Relaxed structures from a DFT study of the aqueous cleavage of the Ga-P bond of GaCl2(H2O)-PH2 (a cluster model of GaP) by HBr; 3 further explicit waters, its parts already together

They can include metastable forms and fragments. Learned potentials proposed many of the starting structures.

The reactants' complex (1 Br, 2 Cl, 1 Ga, 11 H, 4 O and 1 P atoms, singlet), relaxed in B3LYP-D4 in a continuum of water:
20
pbc="F F F"
O 0.276 -0.038 -1.905
Ga 1.586 1.277 -1.187
Cl 1.81 2.614 -2.961
Cl 3.397 -0.015 -1.027
P 0.797 2.162 0.822
Br -2.766 0.789 -1.267
O 0.307 -2.37 -0.579
O -0.675 -0.172 2.726
O -1.709 -1.395 0.783
H -0.673 0.253 -1.79
H 0.335 -0.937 -1.472
H 0.005 3.178 0.228
H 1.93 2.985 1.053
H -2.095 -0.704 0.157
H 1.117 -2.519 -0.064
H 0.155 -3.191 -1.078
H -0.219 0.604 2.329
H -1.333 0.2 3.336
H -0.942 -1.837 0.292
H -1.305 -0.885 1.606

The products' complex (1 Br, 2 Cl, 1 Ga, 11 H, 4 O and 1 P atoms, singlet), relaxed in B3LYP-D4 in a continuum of water:
20
pbc="F F F"
O 1.445 -0.787 -0.593
Ga 1.683 0.976 -1.328
Cl 3.856 1.155 -1.638
Cl 0.951 2.43 0.159
P -2.78 1.262 -1.27
Br 0.461 1.022 -3.332
O 2.391 -1.133 1.773
O -0.18 -1.237 2.652
O -1.049 -1.327 -0.021
H 0.477 -1.036 -0.439
H 1.507 -1.132 2.227
H -3.146 1.248 -2.639
H -2.159 2.534 -1.294
H 1.901 -0.919 0.316
H 2.847 -0.339 2.094
H -0.512 -0.436 3.085
H -4.035 1.719 -0.791
H -0.6 -1.24 1.763
H -1.433 -2.153 -0.358
H -1.624 -0.606 -0.365

An intermediate (1 Br, 2 Cl, 1 Ga, 11 H, 4 O and 1 P atoms, singlet), relaxed in B3LYP-D4 in a continuum of water:
20
pbc="F F F"
O 1.014 -0.485 1.392
Ga 2.004 -1.076 -0.128
Cl 3.931 -0.026 -0.117
Cl 2.176 -3.259 0.022
P 0.721 -0.442 -2.041
Br -1.182 2.907 -0.934
O -1.354 -1.43 1.391
O -2.642 -0.027 -0.518
O 0.855 2.083 1.486
H 0.937 0.533 1.464
H -1.855 -0.915 0.702
H -0.354 -1.308 -2.292
H 0.152 0.845 -1.91
H 1.466 -0.429 -3.23
H -1.831 -1.29 2.223
H 0.056 -0.864 1.432
H -2.221 0.852 -0.666
H -2.588 -0.476 -1.376
H 0.491 2.427 2.317
H 0.223 2.378 0.783

An intermediate (1 Br, 2 Cl, 1 Ga, 11 H, 4 O and 1 P atoms, singlet), relaxed in B3LYP-D4 in a continuum of water:
20
pbc="F F F"
O -1.005 -0.644 0.423
Ga -0.896 1.28 -0.263
Cl -1.467 2.045 1.775
Cl -2.454 0.801 -1.816
P -0.883 3.724 -1.115
Br 1.439 1.108 -0.832
O 0.864 -1.271 2.272
O -0.325 -2.521 -1.313
O 1.809 -3.058 0.31
H -0.367 -0.838 1.16
H -0.81 -1.336 -0.281
H 0.006 4.616 -0.482
H -2.089 4.451 -1.031
H 2.668 -2.756 -0.021
H 1.434 -0.529 2.53
H 0.567 -1.667 3.107
H 0.508 -2.767 -0.836
H -0.035 -2.134 -2.153
H 1.581 -2.433 1.034
H -0.545 3.929 -2.468
